Relaxed surfaces of CrFe3O6 (Ia-3)

Miller indices refer to the conventional cell with roughly a = 9.4 Å. A slab's termination, or an adsorbate's site, needn't be the most stable one. Unless it was free, the lattice is the bulk crystal's, which may come from another functional.

A (111) slab (16 Cr, 48 Fe and 96 O atoms), relaxed in r2SCAN+U with the first 74 atoms held:
160
Lattice="13.2541 0 0 -6.5931 11.501 0 0 0 24.3473" pbc="T T F"
O 0.064 3.516 10.088
O 6.863 4.05 10.089
O 3.006 9.7 10.089
O 1.489 1.246 10.249
O 8.12 6.472 10.267
O 0.32 9.57 10.277
O 3.049 3.87 10.377
O 5.092 6.498 10.369
O 1.8 6.928 10.379
Fe 6.842 2.056 10.63
Fe -1.654 4.548 10.618
Fe 4.945 4.531 10.641
Fe 1.408 4.946 10.624
Fe 3.545 7.821 10.64
Fe 4.738 10.697 10.624
Cr 3.292 1.921 10.819
Cr 9.928 1.944 10.824
Cr -0.005 7.689 10.831
Cr 6.631 7.676 10.812
Fe -0.247 1.792 11.005
Fe 8.509 4.672 11.014
Fe -3.543 7.557 11.015
Fe -1.414 10.422 11.014
Fe -4.979 10.82 11.021
Fe 1.677 10.836 10.998
O 3.533 0.001 11.289
O -1.808 8.452 11.276
O -5.074 8.868 11.269
O 5.097 2.602 11.384
O -0.325 5.786 11.383
O 5.148 8.915 11.378
O 6.53 0.337 11.539
O -3.01 5.652 11.568
O 6.38 11.291 11.555
O 9.988 0.182 11.791
O 8.389 2.756 11.785
O 11.416 2.861 11.775
O 1.818 4.835 12.556
O 4.85 4.953 12.564
O 3.233 7.543 12.565
O 2.972 2.04 12.797
O 6.691 7.357 12.796
O 0.236 7.891 12.797
O 0.286 1.911 12.985
O 8.116 5.087 12.957
O 1.493 10.313 12.975
O -3.578 7.711 13.085
O -1.535 10.339 13.077
O -4.827 10.769 13.087
Fe 3.511 0.162 13.348
Fe 4.705 3.037 13.332
Fe 0.215 5.898 13.338
Fe -1.682 8.373 13.35
Fe 4.973 8.389 13.326
Fe 8.035 8.788 13.332
Cr 6.597 0.017 13.52
Cr 13.215 0.029 13.54
Cr 3.301 5.785 13.532
Cr 9.919 5.762 13.527
Fe -1.448 2.763 13.722
Fe 1.643 3.177 13.706
Fe 8.242 3.16 13.729
Fe 6.38 5.633 13.713
Fe 1.882 8.513 13.722
Fe 3.084 11.398 13.723
O 11.412 0.792 13.984
O 8.147 1.208 13.978
O 10.16 3.842 13.997
O 5.114 1.255 14.087
O -1.53 6.444 14.092
O 6.302 9.627 14.091
O -0.097 4.178 14.247
O 6.346 3.632 14.263
O 3.617 9.494 14.277
O -1.736 8.637 7.168
O -4.869 8.716 7.167
O -3.25 11.438 7.179
O 0.117 0.144 7.478
O 9.727 5.783 7.476
O 0.11 11.29 7.463
O 9.761 0.051 7.592
O 1.499 2.691 7.648
O 11.66 2.728 7.59
O 8.394 3.005 7.587
O 1.593 8.861 7.635
O 6.873 5.713 7.659
Fe 11.584 0.76 7.943
Fe 8.089 1.063 7.932
Fe 10.096 3.954 7.945
Fe 4.95 0.573 8.047
Fe -1.996 6.935 8.045
Cr -3.296 9.599 8.026
Fe 1.87 0.833 8.15
Fe 8.297 6.978 8.134
Fe -0.215 9.466 8.119
Fe 6.999 9.77 8.053
Cr -0.034 3.757 8.18
Cr 6.691 3.856 8.195
Cr 3.273 9.639 8.187
Fe 3.01 3.659 8.404
O 4.741 4.557 8.421
O 1.547 5.116 8.428
Fe 5.294 6.558 8.404
Fe 1.613 7.076 8.413
O 3.651 7.626 8.445
O 6.293 1.976 8.686
O -1.439 5.065 8.688
O 5.094 10.224 8.697
O 3.64 1.83 8.901
O -0.255 7.427 8.888
O 6.558 8.015 8.863
O -3.302 7.874 9.106
O -1.803 10.432 9.084
O -4.755 10.46 9.099
O 8.461 0.987 9.853
O 11.475 1.133 9.86
O 9.84 3.689 9.862
O 3.378 4.036 14.496
O 1.766 6.579 14.486
O 4.77 6.706 14.479
O -4.808 8.753 15.238
O -1.831 8.756 15.247
O -3.323 11.331 15.249
O 0.212 0.259 15.466
O 9.575 5.881 15.469
O 0.09 11.191 15.467
O 1.515 8.953 15.649
O 1.413 2.664 15.654
O 6.921 5.707 15.67
O 9.568 0.098 15.93
Fe 7.914 1.157 15.949
O 11.698 2.586 15.926
O 8.468 3.156 15.924
Fe 11.56 0.618 15.96
Fe 10.208 4.064 15.952
Fe 4.939 0.723 16.19
Cr -0.007 3.921 16.154
Cr 6.503 3.852 16.17
Fe -1.898 6.869 16.197
Cr 3.348 9.542 16.167
Fe 6.852 9.733 16.199
Fe 1.959 0.774 16.307
Fe 8.291 7.14 16.286
Fe -0.352 9.422 16.292
Cr -3.323 9.61 16.322
Fe 3.116 3.76 16.416
Fe 5.128 6.65 16.411
Fe 1.613 6.924 16.417
O 6.339 2.009 16.709
O -1.539 5.003 16.7
O 5.04 10.335 16.696
O 4.811 4.699 16.773
O 1.579 4.989 16.764
O 3.459 7.676 16.772
O 3.47 1.902 16.88
O -0.171 7.506 16.877
O 6.525 7.895 16.856
O -3.363 7.813 17.174
O -4.879 10.549 17.167
O -1.708 10.494 17.155

A (100) slab (16 Cr, 48 Fe and 96 O atoms), relaxed in r2SCAN+U:
160
Lattice="9.3481 0 0 0 9.3998 0 0 0 35.3089" pbc="T T F"
O 3.461 5.681 7.377
O 8.135 8.418 7.377
Fe 4.702 6.454 8.483
Fe 0.028 7.646 8.483
Fe 2.48 4.762 8.667
Fe 7.154 9.337 8.667
O 0.797 6.042 9.204
O 5.471 8.058 9.204
O 8.459 1.275 9.383
O 3.785 3.424 9.383
O 6.027 5.448 9.45
O 1.353 8.651 9.45
O 5.914 1.104 9.689
O 1.24 3.596 9.689
O 3.437 5.973 9.945
O 8.111 8.127 9.945
Cr 0.04 0.094 10.648
Fe 7.264 2.115 10.615
Fe 2.59 2.585 10.615
Cr 4.714 4.606 10.648
Cr 0.12 4.786 10.609
Fe 6.673 6.95 10.6
Fe 1.999 7.149 10.6
Cr 4.794 9.313 10.61
O 1.255 1.406 11.509
O 5.929 3.293 11.509
O 8.143 6.024 11.5
O 3.469 8.075 11.5
O 3.822 1.229 11.704
O 8.496 3.471 11.704
O 1.323 5.624 11.834
O 5.997 8.475 11.834
O 8.016 0.873 11.917
O 3.342 3.826 11.917
O 5.58 5.876 11.988
O 0.906 8.224 11.988
Fe 2.365 0.04 12.611
Fe 7.039 4.659 12.611
Fe 9.329 2.061 12.942
Fe 4.655 2.639 12.942
Fe 9.339 6.755 12.941
Fe 4.664 7.345 12.941
Fe 2.326 4.708 13.326
Fe 7 9.391 13.326
O 5.496 1.202 13.959
O 0.822 3.498 13.959
O 3.797 5.932 14.014
O 8.471 8.168 14.014
O 1.307 0.895 14.072
O 5.981 3.804 14.072
O 8.013 5.575 14.071
O 3.339 8.524 14.071
O 8.101 1.336 14.447
O 3.427 3.364 14.447
O 1.21 6.019 14.427
O 5.884 8.08 14.427
Cr 9.336 0.001 15.311
Fe 1.975 2.347 15.303
Fe 6.649 2.353 15.303
Cr 4.662 4.699 15.311
Cr 9.324 4.716 15.301
Fe 7.329 7.033 15.309
Fe 2.655 7.066 15.309
Cr 4.65 9.383 15.301
O 3.428 1.323 16.177
O 8.102 3.377 16.177
O 5.884 6 16.194
O 1.21 8.1 16.193
O 5.976 0.872 16.523
O 1.302 3.828 16.523
O 3.333 5.588 16.533
O 8.007 8.512 16.533
O 0.854 1.231 16.634
O 5.528 3.469 16.634
O 8.468 5.932 16.619
O 3.794 8.168 16.619
Fe 2.319 0.011 17.337
Fe 6.993 4.688 17.337
Fe 4.652 2.014 17.633
Fe 9.326 2.686 17.633
Fe 4.652 6.714 17.676
Fe 9.326 7.386 17.676
Fe 2.319 4.711 17.972
Fe 6.993 9.388 17.972
O 8.468 1.232 18.689
O 3.794 3.468 18.69
O 0.854 5.931 18.675
O 5.528 8.169 18.675
O 3.333 0.888 18.776
O 8.007 3.812 18.776
O 5.976 5.572 18.786
O 1.302 8.528 18.786
O 5.884 1.3 19.115
O 1.21 3.4 19.116
O 3.428 6.023 19.132
O 8.102 8.077 19.132
Cr 9.324 0.017 20.008
Fe 7.329 2.333 20
Fe 2.655 2.366 20
Cr 4.65 4.683 20.008
Cr 9.336 4.701 19.998
Fe 1.975 7.047 20.006
Fe 6.649 7.053 20.006
Cr 4.662 9.399 19.998
O 1.21 1.32 20.882
O 5.884 3.38 20.882
O 8.101 6.036 20.862
O 3.427 8.063 20.862
O 8.013 0.875 21.238
O 3.339 3.824 21.238
O 1.307 5.595 21.237
O 5.981 8.504 21.237
O 3.797 1.232 21.295
O 8.471 3.468 21.295
O 0.822 8.198 21.35
O 5.496 5.902 21.35
Fe 2.326 0.008 21.983
Fe 7 4.691 21.983
Fe 9.339 2.055 22.368
Fe 4.664 2.645 22.368
Fe 9.329 6.761 22.367
Fe 4.655 7.339 22.367
Fe 2.365 4.74 22.698
Fe 7.039 9.359 22.698
O 5.58 1.176 23.321
O 0.906 3.524 23.321
O 8.016 5.573 23.392
O 3.342 8.526 23.391
O 1.323 0.924 23.475
O 5.997 3.775 23.475
O 3.822 5.929 23.605
O 8.496 8.171 23.605
O 8.143 1.324 23.809
O 3.469 3.375 23.809
O 1.255 6.106 23.8
O 5.929 7.993 23.8
Cr 0.12 0.086 24.699
Fe 6.673 2.25 24.709
Fe 1.999 2.45 24.709
Cr 4.794 4.613 24.699
Cr 0.04 4.794 24.661
Fe 7.264 6.815 24.694
Fe 2.59 7.285 24.694
Cr 4.714 9.305 24.661
O 3.437 1.273 25.364
O 8.111 3.427 25.364
O 5.914 5.804 25.62
O 1.24 8.296 25.62
O 6.027 0.748 25.859
O 1.353 3.951 25.859
O 8.459 5.975 25.926
O 3.785 8.124 25.926
O 0.797 1.342 26.105
O 5.471 3.358 26.105
Fe 2.48 0.062 26.642
Fe 7.154 4.637 26.642
Fe 4.702 1.754 26.826
Fe 0.028 2.946 26.826
O 3.461 0.981 27.932
O 8.135 3.718 27.932

A (110) slab (16 Cr, 48 Fe and 96 O atoms), relaxed in r2SCAN+U with the first 66 atoms held:
160
Lattice="9.3998 0 0 0 13.2541 0 0 0 26.4312" pbc="T T F"
Fe 2.021 1.75 10.707
Fe 6.721 1.721 10.678
Fe 2.021 8.348 10.678
Fe 6.721 8.377 10.707
O 5.572 0.004 10.839
O 8.171 3.078 10.818
O 0.872 6.631 10.839
O 3.471 9.705 10.818
O 1.328 3.646 10.871
Fe 7.05 4.813 10.93
O 6.028 10.273 10.871
Fe 2.35 11.44 10.93
O 3.473 1.845 12.035
O 8.173 8.472 12.035
O 3.372 4.877 12.097
Fe 4.691 6.48 12.123
O 8.072 11.504 12.097
Fe 9.391 13.107 12.123
Cr 4.711 3.394 12.347
O 8.509 5.206 12.279
Cr 0.011 10.021 12.347
O 3.809 11.833 12.279
O 0.872 1.598 12.425
Cr 9.389 3.403 12.356
O 5.572 8.225 12.425
Cr 4.689 10.03 12.356
Fe 4.691 0.314 12.582
O 6.009 1.905 12.596
Fe 9.391 6.942 12.582
O 1.309 8.533 12.596
O 5.929 4.933 12.664
O 1.229 11.56 12.664
Fe 2.35 1.99 13.767
O 8.091 3.162 13.846
Fe 7.05 8.617 13.767
O 3.391 9.789 13.846
O 8.509 0.165 13.857
O 1.227 3.723 13.904
O 3.809 6.792 13.857
O 5.927 10.35 13.904
Fe 2.679 5.052 13.992
Fe 7.379 5.08 14.02
Fe 2.679 11.707 14.02
Fe 7.379 11.679 13.992
O 1.229 6.408 14.132
O 5.929 13.036 14.132
O 3.372 0.349 14.185
Fe 7.05 1.516 14.244
O 3.828 3.334 14.153
O 8.072 6.976 14.185
Fe 2.35 8.143 14.244
O 8.528 9.961 14.153
O 5.927 5.175 15.348
O 1.227 11.802 15.348
O 1.328 1.581 15.41
Fe 0.009 3.184 15.437
O 6.028 8.208 15.41
Fe 4.709 9.811 15.437
O 5.59 1.91 15.593
O 0.891 8.537 15.593
Cr 4.711 0.107 15.67
Cr 9.389 0.097 15.66
O 8.528 4.928 15.738
Cr 0.011 6.734 15.67
Cr 4.689 6.724 15.66
O 3.828 11.555 15.738
O 3.835 0.051 7.234
O 3.081 3.222 7.249
O 8.535 6.678 7.234
O 7.781 9.849 7.249
O 7.996 0.277 7.389
Fe 7.252 2.034 7.417
O 6.036 3.599 7.351
O 3.297 6.904 7.389
Fe 2.552 8.661 7.417
O 1.336 10.226 7.351
O 8.55 3.356 7.542
Fe 7.371 5.076 7.547
O 3.85 9.983 7.542
Fe 2.671 11.703 7.547
Fe 2.768 5.072 7.552
O 6.032 6.431 7.61
Fe 7.468 11.699 7.552
O 1.332 13.058 7.61
Fe 2.465 1.425 7.683
Fe 7.164 8.052 7.683
Fe 4.723 3.168 8.696
O 1.237 5.139 8.658
Fe 0.023 9.795 8.696
O 5.937 11.766 8.658
O 6.053 1.518 8.812
O 1.354 8.145 8.812
Cr 4.709 0.046 9.002
Cr 0.041 0.102 8.987
O 0.898 1.881 8.97
Cr 0.01 6.673 9.002
Cr 4.741 6.729 8.987
O 5.598 8.508 8.97
O 3.884 4.922 9.13
O 8.583 11.549 9.13
Fe 0.035 3.599 9.243
Fe 4.735 10.226 9.243
O 3.514 1.603 9.347
O 8.214 8.23 9.347
O 8.144 5.216 9.363
O 3.444 11.843 9.363
O 5.584 3.459 10.52
Fe 2.338 5.302 10.493
O 6 6.467 10.52
O 0.884 10.087 10.52
Fe 7.038 11.929 10.493
O 1.3 13.095 10.52
O 8.17 0.39 10.574
O 3.47 7.017 10.574
Fe 4.725 3.666 15.85
O 3.398 5.228 15.943
Fe 0.025 10.293 15.85
O 8.098 11.855 15.943
O 8.161 1.64 16.007
O 3.461 8.267 16.007
Fe 7.104 5.328 17.109
Fe 2.404 11.956 17.109
O 3.468 0.444 17.165
O 0.93 3.495 17.162
O 1.344 6.494 17.162
O 8.168 7.071 17.165
O 5.63 10.122 17.162
O 6.044 13.121 17.162
Fe 2.027 1.749 17.348
Fe 6.727 8.376 17.348
O 0.892 0.014 17.4
Fe 6.703 1.762 17.449
O 5.591 6.641 17.4
Fe 2.003 8.389 17.449
O 3.456 3.171 17.491
O 6.041 3.668 17.526
O 8.156 9.798 17.491
O 1.341 10.295 17.526
Fe 2.415 4.909 17.74
Fe 7.115 11.536 17.74
O 8.128 1.88 18.723
O 8.16 4.949 18.695
Fe 0.052 6.427 18.683
O 3.428 8.507 18.723
O 3.46 11.576 18.695
Fe 4.752 13.054 18.683
Cr 0.035 3.446 18.838
Cr 4.708 3.434 18.83
Cr 0.008 10.061 18.83
Cr 4.735 10.073 18.838
Fe 9.322 0.45 18.975
O 5.261 1.63 19.042
O 3.991 5.27 19.032
Fe 4.622 7.077 18.975
O 0.561 8.257 19.042
O 8.69 11.897 19.032
O 1.242 1.843 19.193
O 5.942 8.47 19.193
O 1.194 4.942 19.284
O 5.894 11.569 19.284
